Relaxed crystal structures

Sc9B6N4H4 (P3m1), relaxed in r2SCAN:
{"group": "P3m1", "cell": {"a": 3.183, "c": 26.638}, "sites": [["Sc", "1c", "2/3", "1/3", 0], ["Sc", "1b", "1/3", "2/3", 0.0955], ["Sc", "1a", 0, 0, 0.1906], ["Sc", "1a", 0, 0, 0.3238], ["Sc", "1a", 0, 0, 0.4561], ["Sc", "1a", 0, 0, 0.5889], ["Sc", "1b", "1/3", "2/3", 0.6835], ["Sc", "1a", 0, 0, 0.7943], ["Sc", "1b", "1/3", "2/3", 0.8877], ["B", "1c", "2/3", "1/3", 0.2593], ["B", "1c", "2/3", "1/3", 0.39], ["B", "1c", "2/3", "1/3", 0.5208], ["B", "1b", "1/3", "2/3", 0.258], ["B", "1b", "1/3", "2/3", 0.39], ["B", "1b", "1/3", "2/3", 0.5221], ["N", "1a", 0, 0, 0.0434], ["N", "1c", "2/3", "1/3", 0.1424], ["N", "1c", "2/3", "1/3", 0.6381], ["N", "1c", "2/3", "1/3", 0.8408], ["H", "1a", 0, 0, 0.7166], ["H", "1b", "1/3", "2/3", 0.7616], ["H", "1a", 0, 0, 0.9233], ["H", "1b", "1/3", "2/3", 0.9664]]}
